Relaxed structures from a DFT study of Al(CH3)Cl adsorbed on Al-terminated Al3Ta(110)

They can include metastable forms and reference structures, such as a clean host or a free molecule. Learned potentials proposed many of the starting structures, and made any amorphous part.

A slab (Al67CClH3Ta18), relaxed in rev-vdW-DF2 with the first 48 atoms held:
90
Lattice="10.8783 0 0 -2.7196 12.8247 0 0 0 25" pbc="T T F"
Al 1.36 2.138 6
Al 4.079 2.138 6
Al 6.799 2.138 6
Al 9.518 2.138 6
Al -1.36 6.412 6
Al 1.36 6.412 6
Al 4.079 6.412 6
Al 6.799 6.412 6
Al -1.36 10.687 6
Al 1.36 10.687 6
Al 4.079 10.687 6
Al 6.799 10.687 6
Al 0 0 7.36
Ta 2.72 0 7.36
Al 5.439 0 7.36
Ta 8.159 0 7.36
Ta 0 4.275 7.36
Al 2.72 4.275 7.36
Ta 5.439 4.275 7.36
Al 8.159 4.275 7.36
Al 0 8.55 7.36
Ta 2.72 8.55 7.36
Al 5.439 8.55 7.36
Ta 8.159 8.55 7.36
Al 1.36 2.138 8.72
Al 4.079 2.138 8.72
Al 6.799 2.138 8.72
Al 9.518 2.138 8.72
Al -1.36 6.412 8.72
Al 1.36 6.412 8.72
Al 4.079 6.412 8.72
Al 6.799 6.412 8.72
Al -1.36 10.687 8.72
Al 1.36 10.687 8.72
Al 4.079 10.687 8.72
Al 6.799 10.687 8.72
Ta 0 0 10.079
Al 2.72 0 10.079
Ta 5.439 0 10.079
Al 8.159 0 10.079
Al 0 4.275 10.079
Ta 2.72 4.275 10.079
Al 5.439 4.275 10.079
Ta 8.159 4.275 10.079
Ta 0 8.55 10.079
Al 2.72 8.55 10.079
Ta 5.439 8.55 10.079
Al 8.159 8.55 10.079
Al 1.359 2.135 11.422
Al 4.076 2.135 11.399
Al 6.795 2.136 11.411
Al 9.522 2.143 11.398
Al -1.36 6.416 11.392
Al 1.358 6.409 11.419
Al 4.078 6.412 11.417
Al 6.796 6.415 11.412
Al -1.362 10.691 11.415
Al 1.363 10.688 11.413
Al 4.079 10.683 11.411
Al 6.798 10.684 11.412
Ta 2.729 0.011 12.784
Ta -0.011 4.264 12.827
Ta 5.434 4.274 12.783
Ta 2.719 8.553 12.788
Ta 8.153 8.556 12.783
Ta 5.438 12.815 12.782
Al 0.01 0.006 13.024
Al 2.721 4.25 12.988
Al 8.135 4.285 12.974
Al 0 8.57 13.015
Al 5.435 8.551 13.009
Al 2.727 12.813 12.996
Al 4.114 2.118 14.018
Al 9.466 2.087 14.005
Al 9.487 6.465 14.006
Al 1.412 2.096 14.14
Al 6.791 2.136 14.055
Al 1.377 6.443 14.057
Al 4.076 6.407 14.061
Al 6.78 6.418 14.05
Al -1.357 10.698 14.058
Al 1.354 10.698 14.054
Al 4.076 10.684 14.051
Al 6.801 10.689 14.052
Al -0.159 4.192 15.511
Cl 1.363 2.675 16.477
H 8.821 5.341 16.876
C 9.754 4.807 17.114
H -0.491 5.489 17.704
H 9.504 3.95 17.759

A slab (Al67CClH3Ta18), relaxed in rev-vdW-DF2 with the first 48 atoms held:
90
Lattice="10.8783 0 0 -2.7196 12.8247 0 0 0 25" pbc="T T F"
Al 1.36 2.138 6
Al 4.079 2.138 6
Al 6.799 2.138 6
Al 9.518 2.138 6
Al -1.36 6.412 6
Al 1.36 6.412 6
Al 4.079 6.412 6
Al 6.799 6.412 6
Al -1.36 10.687 6
Al 1.36 10.687 6
Al 4.079 10.687 6
Al 6.799 10.687 6
Al 0 0 7.36
Ta 2.72 0 7.36
Al 5.439 0 7.36
Ta 8.159 0 7.36
Ta 0 4.275 7.36
Al 2.72 4.275 7.36
Ta 5.439 4.275 7.36
Al 8.159 4.275 7.36
Al 0 8.55 7.36
Ta 2.72 8.55 7.36
Al 5.439 8.55 7.36
Ta 8.159 8.55 7.36
Al 1.36 2.138 8.72
Al 4.079 2.138 8.72
Al 6.799 2.138 8.72
Al 9.518 2.138 8.72
Al -1.36 6.412 8.72
Al 1.36 6.412 8.72
Al 4.079 6.412 8.72
Al 6.799 6.412 8.72
Al -1.36 10.687 8.72
Al 1.36 10.687 8.72
Al 4.079 10.687 8.72
Al 6.799 10.687 8.72
Ta 0 0 10.079
Al 2.72 0 10.079
Ta 5.439 0 10.079
Al 8.159 0 10.079
Al 0 4.275 10.079
Ta 2.72 4.275 10.079
Al 5.439 4.275 10.079
Ta 8.159 4.275 10.079
Ta 0 8.55 10.079
Al 2.72 8.55 10.079
Ta 5.439 8.55 10.079
Al 8.159 8.55 10.079
Al 1.364 2.141 11.411
Al 4.082 2.138 11.417
Al 6.8 2.133 11.42
Al 9.518 2.14 11.393
Al -1.358 6.411 11.41
Al 1.36 6.412 11.411
Al 4.08 6.412 11.415
Al 6.797 6.411 11.417
Al -1.358 10.686 11.411
Al 1.362 10.684 11.398
Al 4.081 10.684 11.423
Al 6.797 10.693 11.398
Ta 2.725 0 12.783
Ta 0.006 4.283 12.784
Ta 5.44 4.276 12.788
Ta 8.16 8.544 12.779
Ta 2.71 8.556 12.785
Ta 5.45 12.812 12.825
Al 0.024 0.011 12.974
Al 2.726 4.28 13.013
Al 8.157 4.291 13.013
Al -0.009 8.539 12.996
Al 5.43 8.555 13.023
Al 2.718 12.799 12.986
Al 1.378 2.144 14.05
Al 9.552 2.19 14.007
Al 1.366 6.422 14.049
Al 6.852 10.639 14.006
Al 1.325 10.667 14.018
Al 4.081 2.131 14.06
Al 6.784 2.166 14.059
Al -1.358 6.411 14.053
Al 4.078 6.422 14.058
Al 6.797 6.414 14.056
Al 4.026 10.644 14.14
Al -1.351 10.686 14.056
Al 5.599 12.739 15.511
Cl 4.073 11.226 16.477
H 10.224 1.054 16.876
C 9.291 0.519 17.114
H 8.661 1.197 17.713
H 6.825 12.481 17.75

A slab (Al67CClH3Ta18), relaxed in rev-vdW-DF2 with the first 48 atoms held:
90
Lattice="10.8783 0 0 -2.7196 12.8247 0 0 0 25" pbc="T T F"
Al 1.36 2.138 6
Al 4.079 2.138 6
Al 6.799 2.138 6
Al 9.518 2.138 6
Al -1.36 6.412 6
Al 1.36 6.412 6
Al 4.079 6.412 6
Al 6.799 6.412 6
Al -1.36 10.687 6
Al 1.36 10.687 6
Al 4.079 10.687 6
Al 6.799 10.687 6
Al 0 0 7.36
Ta 2.72 0 7.36
Al 5.439 0 7.36
Ta 8.159 0 7.36
Ta 0 4.275 7.36
Al 2.72 4.275 7.36
Ta 5.439 4.275 7.36
Al 8.159 4.275 7.36
Al 0 8.55 7.36
Ta 2.72 8.55 7.36
Al 5.439 8.55 7.36
Ta 8.159 8.55 7.36
Al 1.36 2.138 8.72
Al 4.079 2.138 8.72
Al 6.799 2.138 8.72
Al 9.518 2.138 8.72
Al -1.36 6.412 8.72
Al 1.36 6.412 8.72
Al 4.079 6.412 8.72
Al 6.799 6.412 8.72
Al -1.36 10.687 8.72
Al 1.36 10.687 8.72
Al 4.079 10.687 8.72
Al 6.799 10.687 8.72
Ta 0 0 10.079
Al 2.72 0 10.079
Ta 5.439 0 10.079
Al 8.159 0 10.079
Al 0 4.275 10.079
Ta 2.72 4.275 10.079
Al 5.439 4.275 10.079
Ta 8.159 4.275 10.079
Ta 0 8.55 10.079
Al 2.72 8.55 10.079
Ta 5.439 8.55 10.079
Al 8.159 8.55 10.079
Al 1.358 2.138 11.417
Al 4.076 2.14 11.412
Al 6.798 2.141 11.392
Al 9.517 2.134 11.419
Al -1.357 6.413 11.413
Al 1.36 6.408 11.411
Al 4.078 6.41 11.412
Al 6.797 6.416 11.415
Al -1.363 10.684 11.399
Al 1.356 10.686 11.411
Al 4.082 10.693 11.398
Al 6.798 10.684 11.423
Ta 2.715 -0.001 12.783
Ta -0.001 4.278 12.788
Ta 5.433 4.281 12.783
Ta 2.719 8.539 12.782
Ta 8.168 8.561 12.784
Ta 5.428 12.813 12.827
Al 5.415 0.01 12.973
Al 2.715 4.276 13.009
Al 8.159 4.295 13.016
Al 0.007 8.538 12.996
Al 5.45 8.555 13.024
Al 8.16 12.8 12.988
Al 6.768 2.19 14.007
Al 4.027 10.636 14.004
Al -1.325 10.668 14.018
Al 1.357 2.132 14.061
Al 4.06 2.143 14.05
Al 9.535 2.168 14.057
Al 1.356 6.409 14.051
Al 4.081 6.414 14.052
Al 6.801 6.423 14.058
Al 9.513 6.423 14.054
Al 6.852 10.646 14.14
Al 1.352 10.685 14.054
Al 5.273 12.737 15.511
Cl 6.806 11.232 16.477
H 6.056 1.003 16.866
C 7.008 0.507 17.11
H 7.614 1.219 17.695
H 4.07 12.471 17.761

A slab (Al67CClH3Ta18), relaxed in rev-vdW-DF2 with the first 48 atoms held:
90
Lattice="10.8783 0 0 -2.7196 12.8247 0 0 0 25" pbc="T T F"
Al 1.36 2.138 6
Al 4.079 2.138 6
Al 6.799 2.138 6
Al 9.518 2.138 6
Al -1.36 6.412 6
Al 1.36 6.412 6
Al 4.079 6.412 6
Al 6.799 6.412 6
Al -1.36 10.687 6
Al 1.36 10.687 6
Al 4.079 10.687 6
Al 6.799 10.687 6
Al 0 0 7.36
Ta 2.72 0 7.36
Al 5.439 0 7.36
Ta 8.159 0 7.36
Ta 0 4.275 7.36
Al 2.72 4.275 7.36
Ta 5.439 4.275 7.36
Al 8.159 4.275 7.36
Al 0 8.55 7.36
Ta 2.72 8.55 7.36
Al 5.439 8.55 7.36
Ta 8.159 8.55 7.36
Al 1.36 2.138 8.72
Al 4.079 2.138 8.72
Al 6.799 2.138 8.72
Al 9.518 2.138 8.72
Al -1.36 6.412 8.72
Al 1.36 6.412 8.72
Al 4.079 6.412 8.72
Al 6.799 6.412 8.72
Al -1.36 10.687 8.72
Al 1.36 10.687 8.72
Al 4.079 10.687 8.72
Al 6.799 10.687 8.72
Ta 0 0 10.079
Al 2.72 0 10.079
Ta 5.439 0 10.079
Al 8.159 0 10.079
Al 0 4.275 10.079
Ta 2.72 4.275 10.079
Al 5.439 4.275 10.079
Ta 8.159 4.275 10.079
Ta 0 8.55 10.079
Al 2.72 8.55 10.079
Ta 5.439 8.55 10.079
Al 8.159 8.55 10.079
Al 1.359 2.141 11.392
Al 4.077 2.134 11.419
Al 6.798 2.138 11.417
Al 9.515 2.14 11.412
Al 1.358 6.416 11.415
Al 4.082 6.413 11.413
Al 6.799 6.408 11.411
Al 9.517 6.41 11.412
Al -1.357 10.693 11.398
Al 1.359 10.684 11.422
Al 4.076 10.684 11.399
Al 6.795 10.686 11.411
Ta 8.154 -0.001 12.783
Ta -0.006 4.281 12.783
Ta 5.438 4.278 12.788
Ta 8.158 8.54 12.782
Ta 2.729 8.561 12.784
Ta -0.011 12.813 12.827
Al 10.854 0.01 12.974
Al 2.72 4.295 13.016
Al 8.154 4.276 13.009
Al 5.446 8.538 12.996
Al 0.01 8.555 13.024
Al 2.721 12.8 12.988
Al 1.329 2.19 14.007
Al -1.413 10.636 14.004
Al 4.114 10.668 14.018
Al 6.796 2.132 14.061
Al 9.499 2.143 14.05
Al 4.096 2.168 14.057
Al -1.358 6.414 14.052
Al 1.362 6.423 14.058
Al 4.074 6.423 14.053
Al 6.795 6.409 14.051
Al 1.412 10.646 14.14
Al 6.791 10.685 14.054
Al -0.163 12.738 15.511
Cl 1.365 11.226 16.477
H 0.637 1.029 16.874
C 1.582 0.517 17.113
H 2.201 1.216 17.699
H -1.369 12.482 17.763
